Relaxed structures: C2/m TaAs2(20-1) on P63/mcm Zr5Al3C(10-10)

4 cells of TaAs2(20-1) on 2 of Zr5Al3C(10-10), with [1-32] along [1-210]; the film is strained by +3.5% and −2.8% in the plane and +0.1% along its normal. The learned potential PET-MAD placed the film on the substrate, for up to three pairs of terminations. DFT then relaxed up to 6 Å on each side of the interface, with the rest of the substrate held and the rest of the film rigid, and the same atoms of each slab alone.

The interface (24 Al, 48 As, 8 C, 24 Ta and 40 Zr atoms), relaxed in r2SCAN+rVV10:
144
Lattice="0 8.2969 0 -11.2337 0 0 0 0 40.32" pbc="T T F"
Al -9.831 2.499 6.849
Al -4.214 2.499 6.849
Al -7.023 5.797 6.855
Al -1.407 5.797 6.855
Zr -8.427 0.001 7.348
Zr -2.811 0.001 7.348
Zr -11.227 8.296 7.352
Zr -5.61 8.296 7.352
Zr -7.018 3.215 8.171
Zr -1.401 3.215 8.171
Zr -9.824 5.079 8.172
Zr -4.207 5.079 8.172
Al -7.022 0.798 9.711
Al -1.405 0.798 9.711
Zr -9.827 2.278 9.721
Zr -4.21 2.278 9.721
Zr -7.017 6.014 9.721
Zr -1.4 6.014 9.721
Al -9.827 7.496 9.715
Al -4.21 7.496 9.715
C -8.424 4.147 9.751
C -5.616 4.146 9.753
C -2.807 4.147 9.751
C 0.001 4.146 9.753
Zr -7.019 3.213 11.345
Zr -1.403 3.213 11.345
Zr -9.827 5.08 11.345
Zr -4.21 5.08 11.345
Zr -8.425 0 12.114
Zr -5.617 0 12.114
Zr -2.808 0 12.114
Zr 0 0 12.114
Al -9.829 2.486 12.598
Al -4.213 2.486 12.598
Al -7.021 5.811 12.598
Al -1.404 5.811 12.598
Al -7.021 1.662 14.025
Al -1.404 1.662 14.025
Al -9.829 6.635 14.025
Al -4.213 6.635 14.025
Zr -8.425 4.148 14.509
Zr -5.617 4.148 14.509
Zr -2.808 4.148 14.509
Zr 0 4.148 14.509
Zr -7.035 7.352 15.246
Zr -9.859 0.935 15.312
Zr -4.186 0.956 15.273
Zr -1.398 7.356 15.327
C -8.454 0.021 16.825
C -5.614 0.009 16.778
Zr -7.04 1.866 16.851
Zr -1.378 1.866 16.942
Al -7.118 4.886 16.91
Zr -9.854 6.426 16.909
Zr -4.21 6.445 16.919
C -2.787 8.282 16.883
C -0.004 8.289 16.937
Al -9.788 3.358 16.986
Al -4.142 3.413 16.962
Al -1.436 4.902 16.996
Zr -7.035 7.323 18.331
Zr -4.197 0.969 18.373
Zr -9.815 0.899 18.541
Zr -1.386 7.302 18.519
Zr -5.635 4.356 19.294
Zr -11.212 4.11 19.43
Al -6.752 1.518 19.504
Zr -8.342 3.929 19.544
Zr -2.822 4.251 19.551
Al -1.577 1.522 19.677
Al -9.646 6.572 19.673
Al -4.347 6.827 19.695
As -6.764 6.463 20.883
As -4.132 0.552 21.288
As -1.766 6.136 21.319
As -10.258 8.273 21.45
As -1.302 2.845 21.645
As -4.595 3.749 21.648
As -7.508 1.953 21.665
As -9.723 4.929 21.709
Ta -1.625 0.277 22.314
Ta -10.032 2.419 22.361
Ta -4.418 6.364 22.356
Ta -7.154 4.416 22.458
Ta -2.65 4.347 23.424
Ta -11.11 6.467 23.399
Ta -8.359 0.212 23.468
Ta -5.529 2.152 23.49
As -2.943 1.789 24.029
As -8.519 6.004 24.042
As -5.769 7.943 23.993
As -0.091 3.94 24.059
As -2.484 6.884 24.234
As -10.944 0.695 24.259
As -8.114 2.735 24.326
As -5.276 4.754 24.305
As -0.096 6.633 26.142
As -8.537 0.411 26.157
As -5.712 2.462 26.171
As -2.892 4.548 26.153
As -2.472 1.333 26.369
As -10.897 3.407 26.369
As -8.089 5.481 26.369
As -5.281 7.556 26.369
Ta -11.127 0.867 26.975
Ta -8.319 2.942 26.975
Ta -5.51 5.016 26.975
Ta -2.702 7.09 26.975
Ta -6.588 0.81 28.082
Ta -3.78 2.884 28.082
Ta -0.972 4.958 28.082
Ta -9.397 7.033 28.082
As -4.012 0.341 28.687
As -1.203 2.415 28.687
As -9.629 4.489 28.687
As -6.82 6.563 28.687
As -9.2 1.277 28.898
As -6.391 3.351 28.898
As -3.583 5.425 28.898
As -0.774 7.499 28.898
As -6.777 0.987 30.77
As -3.969 3.061 30.77
As -1.16 5.135 30.77
As -9.586 7.209 30.77
As -0.714 1.922 31.002
As -9.139 3.996 31.002
As -6.33 6.07 31.002
As -3.522 8.145 31.002
Ta -9.392 1.462 31.629
Ta -6.584 3.536 31.629
Ta -3.775 5.61 31.629
Ta -0.967 7.684 31.629
Ta -4.839 1.363 32.669
Ta -2.031 3.437 32.669
Ta -10.456 5.511 32.669
Ta -7.647 7.585 32.669
As -2.337 0.94 33.383
As -10.763 3.014 33.383
As -7.954 5.088 33.383
As -5.146 7.162 33.383
As -7.412 1.787 33.525
As -4.604 3.861 33.525
As -1.795 5.935 33.525
As -10.22 8.01 33.525

The strained slab of C2/m TaAs2(20-1) alone (48 As and 24 Ta atoms), relaxed in r2SCAN+rVV10:
72
Lattice="0 8.2969 0 -11.2337 0 0 0 0 25.6" pbc="T T F"
As -7.462 1.885 6.803
As -4.653 3.959 6.803
As -1.845 6.033 6.803
As -10.27 8.107 6.803
As -4.124 0.706 6.913
As -1.316 2.78 6.912
As -9.741 4.855 6.913
As -6.932 6.929 6.913
Ta -1.63 0.266 7.629
Ta -10.056 2.34 7.629
Ta -7.247 4.414 7.629
Ta -4.439 6.488 7.629
Ta -8.331 0.184 8.716
Ta -5.522 2.258 8.716
Ta -2.713 4.332 8.716
Ta -11.139 6.407 8.716
As -2.96 1.781 9.281
As -0.152 3.855 9.281
As -8.577 5.93 9.281
As -5.769 8.004 9.281
As -10.934 0.657 9.529
As -8.126 2.731 9.529
As -5.317 4.805 9.529
As -2.509 6.88 9.529
As -8.531 0.388 11.429
As -5.723 2.462 11.429
As -2.915 4.536 11.429
As -0.106 6.61 11.429
As -2.489 1.319 11.65
As -10.914 3.394 11.65
As -8.106 5.468 11.65
As -5.297 7.542 11.65
Ta -11.144 0.854 12.256
Ta -8.335 2.928 12.256
Ta -5.527 5.002 12.256
Ta -2.718 7.076 12.256
Ta -6.605 0.796 13.363
Ta -3.796 2.871 13.363
Ta -0.988 4.945 13.363
Ta -9.413 7.019 13.363
As -4.028 0.327 13.968
As -1.22 2.401 13.968
As -9.645 4.476 13.968
As -6.837 6.55 13.968
As -9.216 1.263 14.179
As -6.408 3.337 14.179
As -3.599 5.412 14.179
As -0.791 7.486 14.179
As -6.794 0.973 16.05
As -3.985 3.047 16.05
As -1.177 5.121 16.05
As -9.602 7.196 16.05
As -0.73 1.908 16.283
As -9.155 3.982 16.283
As -6.347 6.057 16.283
As -3.538 8.131 16.283
Ta -9.409 1.448 16.91
Ta -6.6 3.522 16.91
Ta -3.792 5.597 16.91
Ta -0.983 7.671 16.91
Ta -4.856 1.349 17.95
Ta -2.047 3.423 17.95
Ta -10.472 5.497 17.95
Ta -7.664 7.572 17.95
As -2.354 0.926 18.663
As -10.779 3.001 18.663
As -7.971 5.075 18.663
As -5.163 7.149 18.663
As -7.428 1.773 18.805
As -4.62 3.848 18.805
As -1.812 5.922 18.805
As -10.237 7.996 18.805
